Relaxed structures from a DFT study of CH4 adsorbed on Al-terminated θ-CuAl2(001)

They can include metastable forms and reference structures, such as a clean host or a free molecule. Learned potentials proposed many of the starting structures, and made any amorphous part.

A slab (Al64CCu24H4), relaxed in rev-vdW-DF2 with the first 48 atoms held:
93
Lattice="12.0884 0 0 0 12.0884 0 0 0 25" pbc="T T F"
Al 3.979 0.957 6
Al 10.023 0.957 6
Al 0.957 2.065 6
Al 7.001 2.065 6
Al 5.088 3.979 6
Al 11.132 3.979 6
Al 2.065 5.088 6
Al 8.11 5.088 6
Al 3.979 7.001 6
Al 10.023 7.001 6
Al 0.957 8.11 6
Al 7.001 8.11 6
Al 5.088 10.023 6
Al 11.132 10.023 6
Al 2.065 11.132 6
Al 8.11 11.132 6
Cu 0 0 7.218
Cu 6.044 0 7.218
Cu 3.022 3.022 7.218
Cu 9.066 3.022 7.218
Cu 0 6.044 7.218
Cu 6.044 6.044 7.218
Cu 3.022 9.066 7.218
Cu 9.066 9.066 7.218
Al 2.065 0.957 8.435
Al 8.11 0.957 8.435
Al 5.088 2.065 8.435
Al 11.132 2.065 8.435
Al 0.957 3.979 8.435
Al 7.001 3.979 8.435
Al 3.979 5.088 8.435
Al 10.023 5.088 8.435
Al 2.065 7.001 8.435
Al 8.11 7.001 8.435
Al 5.088 8.11 8.435
Al 11.132 8.11 8.435
Al 0.957 10.023 8.435
Al 7.001 10.023 8.435
Al 3.979 11.132 8.435
Al 10.023 11.132 8.435
Cu 0 0 9.653
Cu 6.044 0 9.653
Cu 3.022 3.022 9.653
Cu 9.066 3.022 9.653
Cu 0 6.044 9.653
Cu 6.044 6.044 9.653
Cu 3.022 9.066 9.653
Cu 9.066 9.066 9.653
Al 3.968 0.945 10.816
Al 10.011 0.945 10.815
Al 0.945 2.077 10.816
Al 6.99 2.076 10.816
Al 5.099 3.966 10.813
Al 11.143 3.968 10.816
Al 2.076 5.098 10.816
Al 8.123 5.099 10.813
Al 3.966 6.989 10.814
Al 10.013 6.99 10.815
Al 0.945 8.12 10.817
Al 6.989 8.123 10.813
Al 5.098 10.013 10.816
Al 11.143 10.011 10.816
Al 2.077 11.143 10.816
Al 8.12 11.143 10.817
Cu 0 0 12.124
Cu 6.044 0 12.125
Cu 3.021 3.022 12.124
Cu 9.066 3.022 12.124
Cu 0.001 6.044 12.125
Cu 6.045 6.045 12.122
Cu 3.021 9.066 12.125
Cu 9.066 9.066 12.125
Al 2.096 0.926 13.101
Al 8.139 0.927 13.102
Al 5.115 2.094 13.103
Al 11.161 2.095 13.101
Al 0.927 3.949 13.102
Al 6.969 3.949 13.096
Al 3.952 5.115 13.099
Al 9.996 5.115 13.104
Al 2.097 6.97 13.102
Al 8.142 6.968 13.093
Al 5.117 8.139 13.097
Al 11.16 8.138 13.103
Al 0.926 9.993 13.101
Al 6.971 9.994 13.103
Al 3.95 11.16 13.103
Al 9.993 11.161 13.101
H 6.966 5.447 16.276
H 5.273 6.032 16.285
H 6.624 7.204 16.359
C 6.284 6.209 16.674
H 6.272 6.155 17.769

A slab (Al64CCu24H4), relaxed in rev-vdW-DF2 with the first 48 atoms held:
93
Lattice="12.0884 0 0 0 12.0884 0 0 0 25" pbc="T T F"
Al 3.979 0.957 6
Al 10.023 0.957 6
Al 0.957 2.065 6
Al 7.001 2.065 6
Al 5.088 3.979 6
Al 11.132 3.979 6
Al 2.065 5.088 6
Al 8.11 5.088 6
Al 3.979 7.001 6
Al 10.023 7.001 6
Al 0.957 8.11 6
Al 7.001 8.11 6
Al 5.088 10.023 6
Al 11.132 10.023 6
Al 2.065 11.132 6
Al 8.11 11.132 6
Cu 0 0 7.218
Cu 6.044 0 7.218
Cu 3.022 3.022 7.218
Cu 9.066 3.022 7.218
Cu 0 6.044 7.218
Cu 6.044 6.044 7.218
Cu 3.022 9.066 7.218
Cu 9.066 9.066 7.218
Al 2.065 0.957 8.435
Al 8.11 0.957 8.435
Al 5.088 2.065 8.435
Al 11.132 2.065 8.435
Al 0.957 3.979 8.435
Al 7.001 3.979 8.435
Al 3.979 5.088 8.435
Al 10.023 5.088 8.435
Al 2.065 7.001 8.435
Al 8.11 7.001 8.435
Al 5.088 8.11 8.435
Al 11.132 8.11 8.435
Al 0.957 10.023 8.435
Al 7.001 10.023 8.435
Al 3.979 11.132 8.435
Al 10.023 11.132 8.435
Cu 0 0 9.653
Cu 6.044 0 9.653
Cu 3.022 3.022 9.653
Cu 9.066 3.022 9.653
Cu 0 6.044 9.653
Cu 6.044 6.044 9.653
Cu 3.022 9.066 9.653
Cu 9.066 9.066 9.653
Al 3.967 0.943 10.813
Al 10.012 0.946 10.817
Al 0.944 2.078 10.813
Al 6.99 2.077 10.816
Al 5.1 3.967 10.813
Al 11.142 3.968 10.816
Al 2.077 5.1 10.813
Al 8.12 5.098 10.816
Al 3.968 6.99 10.816
Al 10.011 6.989 10.816
Al 0.945 8.121 10.816
Al 6.989 8.121 10.815
Al 5.098 10.012 10.816
Al 11.143 10.012 10.816
Al 2.076 11.142 10.815
Al 8.121 11.143 10.815
Cu -0.001 0.001 12.124
Cu 6.044 0 12.124
Cu 3.022 3.021 12.121
Cu 9.066 3.022 12.125
Cu -0.001 6.045 12.124
Cu 6.044 6.045 12.124
Cu 3.022 9.065 12.125
Cu 9.066 9.066 12.124
Al 2.097 0.924 13.094
Al 8.138 0.928 13.102
Al 5.118 2.098 13.095
Al 11.162 2.097 13.102
Al 0.929 3.951 13.098
Al 6.972 3.951 13.104
Al 3.948 5.115 13.098
Al 9.994 5.117 13.103
Al 2.095 6.97 13.102
Al 8.139 6.971 13.101
Al 5.117 8.139 13.102
Al 11.162 8.141 13.1
Al 0.929 9.996 13.103
Al 6.971 9.994 13.101
Al 3.95 11.159 13.104
Al 9.993 11.161 13.101
H 2.043 2.933 16.285
H 3.77 3.407 16.253
H 3.318 1.677 16.372
C 3.044 2.698 16.67
H 3.043 2.773 17.764

A slab (Al64CCu24H4), relaxed in rev-vdW-DF2 with the first 48 atoms held:
93
Lattice="12.0884 0 0 0 12.0884 0 0 0 25" pbc="T T F"
Al 3.979 0.957 6
Al 10.023 0.957 6
Al 0.957 2.065 6
Al 7.001 2.065 6
Al 5.088 3.979 6
Al 11.132 3.979 6
Al 2.065 5.088 6
Al 8.11 5.088 6
Al 3.979 7.001 6
Al 10.023 7.001 6
Al 0.957 8.11 6
Al 7.001 8.11 6
Al 5.088 10.023 6
Al 11.132 10.023 6
Al 2.065 11.132 6
Al 8.11 11.132 6
Cu 0 0 7.218
Cu 6.044 0 7.218
Cu 3.022 3.022 7.218
Cu 9.066 3.022 7.218
Cu 0 6.044 7.218
Cu 6.044 6.044 7.218
Cu 3.022 9.066 7.218
Cu 9.066 9.066 7.218
Al 2.065 0.957 8.435
Al 8.11 0.957 8.435
Al 5.088 2.065 8.435
Al 11.132 2.065 8.435
Al 0.957 3.979 8.435
Al 7.001 3.979 8.435
Al 3.979 5.088 8.435
Al 10.023 5.088 8.435
Al 2.065 7.001 8.435
Al 8.11 7.001 8.435
Al 5.088 8.11 8.435
Al 11.132 8.11 8.435
Al 0.957 10.023 8.435
Al 7.001 10.023 8.435
Al 3.979 11.132 8.435
Al 10.023 11.132 8.435
Cu 0 0 9.653
Cu 6.044 0 9.653
Cu 3.022 3.022 9.653
Cu 9.066 3.022 9.653
Cu 0 6.044 9.653
Cu 6.044 6.044 9.653
Cu 3.022 9.066 9.653
Cu 9.066 9.066 9.653
Al 3.967 0.946 10.816
Al 10.011 0.944 10.813
Al 0.946 2.076 10.816
Al 6.988 2.077 10.813
Al 5.098 3.968 10.816
Al 11.145 3.967 10.813
Al 2.076 5.098 10.817
Al 8.121 5.1 10.813
Al 3.967 6.989 10.815
Al 10.012 6.99 10.816
Al 0.945 8.121 10.816
Al 6.99 8.12 10.816
Al 5.099 10.011 10.815
Al 11.143 10.012 10.816
Al 2.077 11.143 10.816
Al 8.12 11.142 10.816
Cu 0 -0.001 12.124
Cu 6.044 -0.001 12.124
Cu 3.022 3.022 12.125
Cu 9.067 3.022 12.121
Cu 0 6.044 12.125
Cu 6.044 6.044 12.124
Cu 3.022 9.066 12.124
Cu 9.066 9.067 12.125
Al 2.094 0.928 13.103
Al 8.139 0.928 13.097
Al 5.117 2.094 13.103
Al 11.161 2.095 13.097
Al 0.927 3.949 13.103
Al 6.971 3.947 13.096
Al 3.949 5.117 13.102
Al 9.992 5.117 13.096
Al 2.095 6.971 13.101
Al 8.138 6.972 13.103
Al 5.117 8.139 13.101
Al 11.16 8.138 13.103
Al 0.927 9.992 13.101
Al 6.972 9.993 13.102
Al 3.948 11.162 13.101
Al 9.993 11.162 13.103
H 8.793 2.176 16.253
H 8.557 3.951 16.309
H 10.211 3.265 16.375
C 9.166 3.117 16.679
H 9.105 3.074 17.772

A slab (Al64CCu24H4), relaxed in rev-vdW-DF2 with the first 48 atoms held:
93
Lattice="12.0884 0 0 0 12.0884 0 0 0 25" pbc="T T F"
Al 3.979 0.957 6
Al 10.023 0.957 6
Al 0.957 2.065 6
Al 7.001 2.065 6
Al 5.088 3.979 6
Al 11.132 3.979 6
Al 2.065 5.088 6
Al 8.11 5.088 6
Al 3.979 7.001 6
Al 10.023 7.001 6
Al 0.957 8.11 6
Al 7.001 8.11 6
Al 5.088 10.023 6
Al 11.132 10.023 6
Al 2.065 11.132 6
Al 8.11 11.132 6
Cu 0 0 7.218
Cu 6.044 0 7.218
Cu 3.022 3.022 7.218
Cu 9.066 3.022 7.218
Cu 0 6.044 7.218
Cu 6.044 6.044 7.218
Cu 3.022 9.066 7.218
Cu 9.066 9.066 7.218
Al 2.065 0.957 8.435
Al 8.11 0.957 8.435
Al 5.088 2.065 8.435
Al 11.132 2.065 8.435
Al 0.957 3.979 8.435
Al 7.001 3.979 8.435
Al 3.979 5.088 8.435
Al 10.023 5.088 8.435
Al 2.065 7.001 8.435
Al 8.11 7.001 8.435
Al 5.088 8.11 8.435
Al 11.132 8.11 8.435
Al 0.957 10.023 8.435
Al 7.001 10.023 8.435
Al 3.979 11.132 8.435
Al 10.023 11.132 8.435
Cu 0 0 9.653
Cu 6.044 0 9.653
Cu 3.022 3.022 9.653
Cu 9.066 3.022 9.653
Cu 0 6.044 9.653
Cu 6.044 6.044 9.653
Cu 3.022 9.066 9.653
Cu 9.066 9.066 9.653
Al 3.968 0.946 10.816
Al 10.011 0.945 10.816
Al 0.945 2.077 10.816
Al 6.989 2.077 10.816
Al 5.098 3.968 10.816
Al 11.143 3.968 10.816
Al 2.077 5.098 10.815
Al 8.121 5.099 10.815
Al 3.967 6.988 10.813
Al 10.012 6.99 10.817
Al 0.943 8.122 10.813
Al 6.99 8.121 10.816
Al 5.1 10.011 10.813
Al 11.142 10.013 10.816
Al 2.077 11.144 10.814
Al 8.121 11.143 10.816
Cu 0 0.001 12.124
Cu 6.044 0.001 12.124
Cu 3.022 3.021 12.125
Cu 9.066 3.022 12.124
Cu -0.001 6.045 12.125
Cu 6.044 6.045 12.124
Cu 3.021 9.065 12.122
Cu 9.065 9.066 12.125
Al 2.095 0.926 13.102
Al 8.14 0.926 13.101
Al 5.117 2.095 13.102
Al 11.162 2.097 13.1
Al 0.929 3.952 13.103
Al 6.971 3.95 13.101
Al 3.951 5.114 13.104
Al 9.993 5.117 13.101
Al 2.099 6.968 13.093
Al 8.139 6.972 13.102
Al 5.116 8.141 13.097
Al 11.161 8.141 13.103
Al 0.927 9.995 13.098
Al 6.971 9.995 13.103
Al 3.95 11.159 13.098
Al 9.994 11.16 13.103
H 3.43 9.551 16.201
H 1.849 8.723 16.345
H 3.366 7.772 16.402
C 2.894 8.723 16.681
H 2.929 8.844 17.77

A slab (Al64CCu24H4), relaxed in rev-vdW-DF2 with the first 48 atoms held:
93
Lattice="12.0884 0 0 0 12.0884 0 0 0 25" pbc="T T F"
Al 3.979 0.957 6
Al 10.023 0.957 6
Al 0.957 2.065 6
Al 7.001 2.065 6
Al 5.088 3.979 6
Al 11.132 3.979 6
Al 2.065 5.088 6
Al 8.11 5.088 6
Al 3.979 7.001 6
Al 10.023 7.001 6
Al 0.957 8.11 6
Al 7.001 8.11 6
Al 5.088 10.023 6
Al 11.132 10.023 6
Al 2.065 11.132 6
Al 8.11 11.132 6
Cu 0 0 7.218
Cu 6.044 0 7.218
Cu 3.022 3.022 7.218
Cu 9.066 3.022 7.218
Cu 0 6.044 7.218
Cu 6.044 6.044 7.218
Cu 3.022 9.066 7.218
Cu 9.066 9.066 7.218
Al 2.065 0.957 8.435
Al 8.11 0.957 8.435
Al 5.088 2.065 8.435
Al 11.132 2.065 8.435
Al 0.957 3.979 8.435
Al 7.001 3.979 8.435
Al 3.979 5.088 8.435
Al 10.023 5.088 8.435
Al 2.065 7.001 8.435
Al 8.11 7.001 8.435
Al 5.088 8.11 8.435
Al 11.132 8.11 8.435
Al 0.957 10.023 8.435
Al 7.001 10.023 8.435
Al 3.979 11.132 8.435
Al 10.023 11.132 8.435
Cu 0 0 9.653
Cu 6.044 0 9.653
Cu 3.022 3.022 9.653
Cu 9.066 3.022 9.653
Cu 0 6.044 9.653
Cu 6.044 6.044 9.653
Cu 3.022 9.066 9.653
Cu 9.066 9.066 9.653
Al 3.968 0.945 10.816
Al 10.012 0.946 10.816
Al 0.945 2.077 10.816
Al 6.99 2.077 10.817
Al 5.099 3.967 10.815
Al 11.142 3.968 10.816
Al 2.077 5.099 10.815
Al 8.121 5.098 10.815
Al 3.968 6.99 10.816
Al 10.011 6.988 10.813
Al 0.946 8.121 10.816
Al 6.987 8.122 10.813
Al 5.097 10.012 10.816
Al 11.144 10.011 10.813
Al 2.077 11.143 10.816
Al 8.122 11.144 10.814
Cu 0.001 0.001 12.124
Cu 6.045 0.001 12.124
Cu 3.022 3.022 12.124
Cu 9.066 3.022 12.125
Cu 0 6.045 12.124
Cu 6.044 6.045 12.124
Cu 3.021 9.067 12.125
Cu 9.065 9.066 12.122
Al 2.096 0.926 13.1
Al 8.141 0.925 13.102
Al 5.117 2.096 13.101
Al 11.161 2.095 13.102
Al 0.927 3.95 13.101
Al 6.973 3.951 13.103
Al 3.95 5.117 13.101
Al 9.996 5.115 13.104
Al 2.095 6.971 13.102
Al 8.142 6.969 13.094
Al 5.115 8.139 13.103
Al 11.159 8.141 13.098
Al 0.926 9.995 13.102
Al 6.969 9.992 13.095
Al 3.951 11.16 13.103
Al 9.995 11.159 13.099
H 9.464 8.156 16.291
H 9.008 9.887 16.262
H 7.739 8.629 16.39
C 8.761 8.903 16.681
H 8.834 8.941 17.774
